Relaxed structures: Ca3BPO3

In Ca3BPO3, one B atom in 6 was replaced by Al, Ni or Ge. All runs used one cell of 48 atoms, in which the atoms and the lattice relaxed.

Ca3BPO3 (P63/mmc), relaxed in HSE06:
{"group": "P6_3/mmc", "cell": {"a": 5.055, "c": 11.89}, "sites": [["B", "2c", "1/3", "2/3", 0.25], ["Ca", "2b", 0, 0, 0.25], ["Ca", "4f", "1/3", "2/3", 0.6031], ["O", "6h", 0.0218, 0.5109, 0.25], ["P", "2a", 0, 0, 0]]}

Al substituting for B in Ca3BPO3 (P63/mmc), 1 in 6, relaxed in r2SCAN:
{"group": "P-6", "cell": {"a": 8.888, "c": 11.825}, "sites": [["Al", "1a", 0, 0, 0], ["B", "1c", "1/3", "2/3", 0], ["B", "1e", "2/3", "1/3", 0], ["B", "3k", 0.0003, 0.3334, 0.5], ["Ca", "2g", 0, 0, 0.353], ["Ca", "2h", "1/3", "2/3", 0.3539], ["Ca", "2i", "2/3", "1/3", 0.3565], ["Ca", "3j", 0.0206, 0.6758, 0], ["Ca", "3k", 0.0017, 0.6695, 0.5], ["Ca", "6l", 0.3531, 0.0121, 0.147], ["O", "3j", 0.1794, 0.5131, 0], ["O", "3j", 0.1996, 0.0298, 0], ["O", "3j", 0.5429, 0.1616, 0], ["O", "3k", 0.0004, 0.1791, 0.5], ["O", "3k", 0.1544, 0.4882, 0.5], ["O", "3k", 0.4877, 0.1544, 0.5], ["P", "6l", 0.0013, 0.6708, 0.2509]]}

Al substituting for B in Ca3BPO3 (P63/mmc), 1 in 6, relaxed in PBEsol:
{"group": "P-6", "cell": {"a": 8.855, "c": 11.693}, "sites": [["Al", "1a", 0, 0, 0], ["B", "1c", "1/3", "2/3", 0], ["B", "1e", "2/3", "1/3", 0], ["B", "3k", 0.0004, 0.3334, 0.5], ["Ca", "2g", 0, 0, 0.3522], ["Ca", "2h", "1/3", "2/3", 0.3532], ["Ca", "2i", "2/3", "1/3", 0.3562], ["Ca", "3j", 0.0228, 0.6774, 0], ["Ca", "3k", 0.002, 0.6699, 0.5], ["Ca", "6l", 0.3542, 0.0135, 0.1476], ["O", "3j", 0.1784, 0.512, 0], ["O", "3j", 0.2025, 0.0327, 0], ["O", "3j", 0.5446, 0.1596, 0], ["O", "3k", 0, 0.1779, 0.5], ["O", "3k", 0.1557, 0.489, 0.5], ["O", "3k", 0.4888, 0.1551, 0.5], ["P", "6l", 0.0015, 0.6712, 0.251]]}

Al substituting for B in Ca3BPO3 (P63/mmc), 1 in 6, relaxed in r2SCAN+rVV10:
{"group": "P-6", "cell": {"a": 8.862, "c": 11.766}, "sites": [["Al", "1f", "2/3", "1/3", 0.5], ["B", "1b", 0, 0, 0.5], ["B", "1d", "1/3", "2/3", 0.5], ["B", "3j", 0.3332, 0.3331, 0], ["Ca", "2g", 0, 0, 0.1467], ["Ca", "2h", "1/3", "2/3", 0.1442], ["Ca", "2i", "2/3", "1/3", 0.1473], ["Ca", "3j", 0.3344, 0.0027, 0], ["Ca", "3k", 0.3222, 0.0087, 0.5], ["Ca", "6l", 0.019, 0.6744, 0.3524], ["O", "3j", 0.0005, 0.822, 0], ["O", "3j", 0.1548, 0.6666, 0], ["O", "3j", 0.4879, 0.333, 0], ["O", "3k", 0.0002, 0.846, 0.5], ["O", "3k", 0.2084, 0.7135, 0.5], ["O", "3k", 0.4963, 0.3626, 0.5], ["P", "6l", 0.3364, 0.0045, 0.2492]]}

Al substituting for B in Ca3BPO3 (P63/mmc), 1 in 6, relaxed in HSE06:
{"group": "P-6", "cell": {"a": 8.893, "c": 11.849}, "sites": [["Al", "1a", 0, 0, 0], ["B", "1c", "1/3", "2/3", 0], ["B", "1e", "2/3", "1/3", 0], ["B", "3k", 0.0003, 0.3334, 0.5], ["Ca", "2g", 0, 0, 0.3533], ["Ca", "2h", "1/3", "2/3", 0.3541], ["Ca", "2i", "2/3", "1/3", 0.357], ["Ca", "3j", 0.0218, 0.6766, 0], ["Ca", "3k", 0.0019, 0.6698, 0.5], ["Ca", "6l", 0.3538, 0.0132, 0.1465], ["O", "3j", 0.1798, 0.5135, 0], ["O", "3j", 0.1999, 0.0312, 0], ["O", "3j", 0.5451, 0.1614, 0], ["O", "3k", 0.0001, 0.1794, 0.5], ["O", "3k", 0.1542, 0.4877, 0.5], ["O", "3k", 0.4874, 0.1538, 0.5], ["P", "6l", 0.0013, 0.671, 0.2509]]}

Ni substituting for B in Ca3BPO3 (P63/mmc), 1 in 6, spin-polarized, relaxed in r2SCAN:
{"group": "P3", "cell": {"a": 8.864, "c": 11.829}, "sites": [["B", "1a", 0, 0, 0.7546], ["B", "1c", "2/3", "1/3", 0.7512], ["B", "3d", 0.0004, 0.3332, 0.2512], ["Ca", "1a", 0, 0, 0.1033], ["Ca", "1a", 0, 0, 0.3974], ["Ca", "1b", "1/3", "2/3", 0.0994], ["Ca", "1b", "1/3", "2/3", 0.3972], ["Ca", "1c", "2/3", "1/3", 0.109], ["Ca", "1c", "2/3", "1/3", 0.3941], ["Ca", "3d", 0.0047, 0.6691, 0.2511], ["Ca", "3d", 0.0425, 0.7017, 0.7561], ["Ca", "3d", 0.3517, 0.0348, 0.6091], ["Ca", "3d", 0.3579, 0.0287, 0.8907], ["Ni", "1b", "1/3", "2/3", 0.6727], ["O", "3d", 0.1318, 0.4956, 0.7447], ["O", "3d", 0.1547, 0.4881, 0.2486], ["O", "3d", 0.1583, 0.0096, 0.7544], ["O", "3d", 0.1782, 0, 0.2518], ["O", "3d", 0.4875, 0.1548, 0.2537], ["O", "3d", 0.4894, 0.2374, 0.7513], ["P", "3d", 0.0131, 0.6712, 0.4996], ["P", "3d", 0.3346, 0.3336, 0.0062]]}

Ni substituting for B in Ca3BPO3 (P63/mmc), 1 in 6, spin-polarized, relaxed in PBEsol (doubtful):
{"group": "P3", "cell": {"a": 8.789, "c": 11.712}, "sites": [["B", "1a", 0, 0, 0.7543], ["B", "1c", "2/3", "1/3", 0.7517], ["B", "3d", 0, 0.333, 0.2518], ["Ca", "1a", 0, 0, 0.1027], ["Ca", "1a", 0, 0, 0.3979], ["Ca", "1b", "1/3", "2/3", 0.0979], ["Ca", "1b", "1/3", "2/3", 0.3964], ["Ca", "1c", "2/3", "1/3", 0.1068], ["Ca", "1c", "2/3", "1/3", 0.3962], ["Ca", "3d", 0.0047, 0.6685, 0.2502], ["Ca", "3d", 0.0324, 0.6907, 0.756], ["Ca", "3d", 0.3438, 0.0247, 0.6074], ["Ca", "3d", 0.3485, 0.0175, 0.894], ["Ni", "1b", "1/3", "2/3", 0.6635], ["O", "3d", 0.1433, 0.4989, 0.7435], ["O", "3d", 0.1557, 0.4892, 0.2475], ["O", "3d", 0.156, 0.0014, 0.7539], ["O", "3d", 0.177, 0.0006, 0.2535], ["O", "3d", 0.489, 0.1568, 0.2554], ["O", "3d", 0.4899, 0.2174, 0.7516], ["P", "3d", 0.0196, 0.6713, 0.5024], ["P", "3d", 0.3343, 0.3324, 0.0052]]}

Ni substituting for B in Ca3BPO3 (P63/mmc), 1 in 6, spin-polarized, relaxed in r2SCAN+rVV10:
{"group": "P3", "cell": {"a": 8.84, "c": 11.762}, "sites": [["B", "1a", 0, 0, 0.7543], ["B", "1b", "1/3", "2/3", 0.7509], ["B", "3d", 0.3333, 0.3328, 0.2512], ["Ca", "1a", 0, 0, 0.1027], ["Ca", "1a", 0, 0, 0.3981], ["Ca", "1b", "1/3", "2/3", 0.1083], ["Ca", "1b", "1/3", "2/3", 0.3948], ["Ca", "1c", "2/3", "1/3", 0.0988], ["Ca", "1c", "2/3", "1/3", 0.3978], ["Ca", "3d", 0.0283, 0.671, 0.8915], ["Ca", "3d", 0.0342, 0.6829, 0.6083], ["Ca", "3d", 0.3355, 0.0047, 0.2512], ["Ca", "3d", 0.3403, 0.0419, 0.756], ["Ni", "1c", "2/3", "1/3", 0.6734], ["O", "3d", 0.0001, 0.8222, 0.2519], ["O", "3d", 0.0095, 0.8509, 0.7541], ["O", "3d", 0.1551, 0.6673, 0.2535], ["O", "3d", 0.2364, 0.7474, 0.751], ["O", "3d", 0.4884, 0.3334, 0.2487], ["O", "3d", 0.4957, 0.364, 0.745], ["P", "3d", 0.0003, 0.334, 0.0059], ["P", "3d", 0.342, 0.0133, 0.4999]]}

Ni substituting for B in Ca3BPO3 (P63/mmc), 1 in 6, spin-polarized, relaxed in HSE06:
{"group": "P3", "cell": {"a": 8.877, "c": 11.869}, "sites": [["B", "1b", "1/3", "2/3", 0.7552], ["B", "1c", "2/3", "1/3", 0.7508], ["B", "3d", 0.0006, 0.667, 0.251], ["Ca", "1a", 0, 0, 0.0997], ["Ca", "1a", 0, 0, 0.3959], ["Ca", "1b", "1/3", "2/3", 0.1034], ["Ca", "1b", "1/3", "2/3", 0.3968], ["Ca", "1c", "2/3", "1/3", 0.1094], ["Ca", "1c", "2/3", "1/3", 0.3931], ["Ca", "3d", 0.0027, 0.3314, 0.2511], ["Ca", "3d", 0.036, 0.3257, 0.7566], ["Ca", "3d", 0.3646, 0.3379, 0.8897], ["Ca", "3d", 0.3702, 0.3509, 0.61], ["Ni", "1a", 0, 0, 0.6758], ["O", "3d", 0.0001, 0.8209, 0.2486], ["O", "3d", 0.1547, 0.6667, 0.2515], ["O", "3d", 0.1752, 0.6562, 0.755], ["O", "3d", 0.2043, 0.1724, 0.7446], ["O", "3d", 0.4876, 0.334, 0.2533], ["O", "3d", 0.5747, 0.4181, 0.751], ["P", "3d", 0.0044, 0.3247, 0.4993], ["P", "3d", 0.3347, 0.002, 0.0066]]}

Ge substituting for B in Ca3BPO3 (P63/mmc), 1 in 6, spin-polarized, relaxed in r2SCAN:
{"group": "P31m", "cell": {"a": 8.843, "c": 11.82}, "sites": [["B", "2b", "1/3", "2/3", 0.2453], ["B", "3c", 0, 0.6666, 0.7481], ["Ca", "1a", 0, 0, 0.6001], ["Ca", "1a", 0, 0, 0.896], ["Ca", "2b", "1/3", "2/3", 0.6039], ["Ca", "2b", "1/3", "2/3", 0.8956], ["Ca", "3c", 0, 0.3313, 0.2436], ["Ca", "3c", 0, 0.3316, 0.7493], ["Ca", "3c", 0, 0.6507, 0.3948], ["Ca", "3c", 0, 0.6671, 0.1029], ["Ge", "1a", 0, 0, 0.33], ["O", "3c", 0, 0.8216, 0.748], ["O", "3c", 0, 0.8245, 0.2565], ["O", "6d", 0.155, 0.6664, 0.7479], ["O", "6d", 0.1735, 0.6546, 0.2456], ["P", "3c", 0, 0.3323, 0.498], ["P", "3c", 0, 0.3326, 0.9963]]}

Ge substituting for B in Ca3BPO3 (P63/mmc), 1 in 6, spin-polarized, relaxed in PBEsol:
{"group": "P31m", "cell": {"a": 8.807, "c": 11.692}, "sites": [["B", "2b", "1/3", "2/3", 0.7548], ["B", "3c", 0, 0.6665, 0.2519], ["Ca", "1a", 0, 0, 0.1027], ["Ca", "1a", 0, 0, 0.3995], ["Ca", "2b", "1/3", "2/3", 0.1038], ["Ca", "2b", "1/3", "2/3", 0.3969], ["Ca", "3c", 0, 0.3301, 0.7567], ["Ca", "3c", 0, 0.3315, 0.2506], ["Ca", "3c", 0, 0.6506, 0.605], ["Ca", "3c", 0, 0.667, 0.8976], ["Ge", "1a", 0, 0, 0.6665], ["O", "3c", 0, 0.8225, 0.2513], ["O", "3c", 0, 0.8239, 0.7438], ["O", "6d", 0.156, 0.6663, 0.2525], ["O", "6d", 0.1722, 0.6537, 0.7545], ["P", "3c", 0, 0.3305, 0.5023], ["P", "3c", 0, 0.333, 0.0039]]}

Ge substituting for B in Ca3BPO3 (P63/mmc), 1 in 6, spin-polarized, relaxed in r2SCAN+rVV10:
{"group": "P31m", "cell": {"a": 8.816, "c": 11.762}, "sites": [["B", "2b", "1/3", "2/3", 0.2454], ["B", "3c", 0, 0.3334, 0.7481], ["Ca", "1a", 0, 0, 0.6001], ["Ca", "1a", 0, 0, 0.8968], ["Ca", "2b", "1/3", "2/3", 0.6031], ["Ca", "2b", "1/3", "2/3", 0.8961], ["Ca", "3c", 0, 0.3329, 0.1022], ["Ca", "3c", 0, 0.3491, 0.3954], ["Ca", "3c", 0, 0.6683, 0.7492], ["Ca", "3c", 0, 0.6688, 0.2436], ["Ge", "1a", 0, 0, 0.3303], ["O", "3c", 0, 0.1756, 0.2562], ["O", "3c", 0, 0.1781, 0.7483], ["O", "6d", 0.1554, 0.489, 0.7477], ["O", "6d", 0.1733, 0.5184, 0.2457], ["P", "3c", 0, 0.6671, 0.9963], ["P", "3c", 0, 0.6682, 0.498]]}

Ge substituting for B in Ca3BPO3 (P63/mmc), 1 in 6, spin-polarized, relaxed in HSE06:
{"group": "P31m", "cell": {"a": 8.851, "c": 11.836}, "sites": [["B", "2b", "1/3", "2/3", 0.2452], ["B", "3c", 0, 0.6666, 0.7481], ["Ca", "1a", 0, 0, 0.6002], ["Ca", "1a", 0, 0, 0.8958], ["Ca", "2b", "1/3", "2/3", 0.6042], ["Ca", "2b", "1/3", "2/3", 0.8953], ["Ca", "3c", 0, 0.3313, 0.7492], ["Ca", "3c", 0, 0.3318, 0.2437], ["Ca", "3c", 0, 0.6499, 0.3949], ["Ca", "3c", 0, 0.6666, 0.1031], ["Ge", "1a", 0, 0, 0.3285], ["O", "3c", 0, 0.8211, 0.748], ["O", "3c", 0, 0.8243, 0.2572], ["O", "6d", 0.1545, 0.6664, 0.7479], ["O", "6d", 0.1735, 0.6535, 0.2455], ["P", "3c", 0, 0.3313, 0.4977], ["P", "3c", 0, 0.3322, 0.9964]]}
